Relaxed surfaces of K2PrSbS4 (P-1)

Miller indices refer to the conventional cell with roughly a = 8.4 Å, b = 8.4 Å, c = 15.2 Å, alpha = 74.1°, beta = 74.2°, gamma = 60.3°. A slab's termination, or an adsorbate's site, needn't be the most stable one. Unless it was free, the lattice is the bulk crystal's, which may come from another functional.

A (001) slab (8 K, 4 Pr, 16 S and 4 Sb atoms), relaxed in r2SCAN+rVV10:
32
Lattice="8.3725 0 0 4.1514 7.2771 0 0 0 29.8278" pbc="T T F"
Sb 8.109 1.352 8.123
Sb 10.182 4.992 8.124
S 1.853 2.559 9.122
S 3.928 6.196 9.122
S 6.389 2.337 9.294
S 8.463 5.975 9.298
K 4.176 3.635 11.167
K 6.252 7.275 11.167
K 6.244 0.012 11.336
K 8.319 3.649 11.337
S 4.14 1.237 13.339
S 6.216 4.876 13.339
S 8.369 1.21 13.375
S 10.445 4.849 13.375
Pr 2.07 2.436 14.927
Pr 6.248 2.441 14.901
Pr 4.145 6.075 14.928
Pr 8.324 6.079 14.9
S 2.102 0.002 16.488
S 6.245 0.028 16.453
S 4.178 3.64 16.489
S 8.322 3.667 16.453
K 8.371 1.228 18.491
K 10.447 4.866 18.491
K 4.142 1.242 18.661
K 6.218 4.879 18.661
S 1.929 2.54 20.534
S 4.007 6.179 20.53
S 6.465 2.318 20.705
S 8.542 5.959 20.705
Sb 8.582 3.525 21.705
Sb 10.66 7.162 21.704
